Relaxed crystal structures

NbNi5Zn2Sb2 (I4/mmm), relaxed in r2SCAN:
{"group": "I4/mmm", "cell": {"a": 4.169, "c": 17.05}, "sites": [["Nb", "2a", 0, 0, 0], ["Ni", "2b", 0, 0, 0.5], ["Ni", "8g", 0, 0.5, 0.0862], ["Zn", "4e", 0, 0, 0.1694], ["Sb", "4e", 0, 0, 0.328]]}

NbNi5Cu2Te2 (I4/mmm), relaxed in r2SCAN:
{"group": "I4/mmm", "cell": {"a": 4.068, "c": 17.445}, "sites": [["Nb", "2a", 0, 0, 0], ["Ni", "2b", 0, 0, 0.5], ["Ni", "8g", 0, 0.5, 0.0876], ["Cu", "4e", 0, 0, 0.1704], ["Te", "4e", 0, 0, 0.3241]]}

Li2NbNi5Sb2 (I4/mmm), relaxed in r2SCAN:
{"group": "I4/mmm", "cell": {"a": 3.915, "c": 19.399}, "sites": [["Nb", "2a", 0, 0, 0], ["Ni", "2b", 0, 0, 0.5], ["Ni", "8g", 0, 0.5, 0.0829], ["Li", "4e", 0, 0, 0.1859], ["Sb", "4e", 0, 0, 0.3346]]}

Li2NbNi9Zn4Sb2 (I4/mmm), relaxed in r2SCAN:
{"group": "I4/mmm", "cell": {"a": 3.8, "c": 33.107}, "sites": [["Nb", "2a", 0, 0, 0], ["Ni", "2b", 0, 0, 0.5], ["Ni", "8g", 0, 0.5, 0.0515], ["Ni", "8g", 0, 0.5, 0.15], ["Zn", "4e", 0, 0, 0.1012], ["Zn", "4e", 0, 0, 0.399], ["Sb", "4e", 0, 0, 0.2001], ["Li", "4e", 0, 0, 0.2878]]}

Li2NbNi9Cu2Sb4 (I4/mmm), relaxed in r2SCAN:
{"group": "I4/mmm", "cell": {"a": 3.865, "c": 33.79}, "sites": [["Nb", "2a", 0, 0, 0], ["Ni", "2b", 0, 0, 0.5], ["Ni", "8g", 0, 0.5, 0.0495], ["Ni", "8g", 0, 0.5, 0.1527], ["Cu", "4e", 0, 0, 0.1018], ["Sb", "4e", 0, 0, 0.3983], ["Sb", "4e", 0, 0, 0.2002], ["Li", "4e", 0, 0, 0.2857]]}
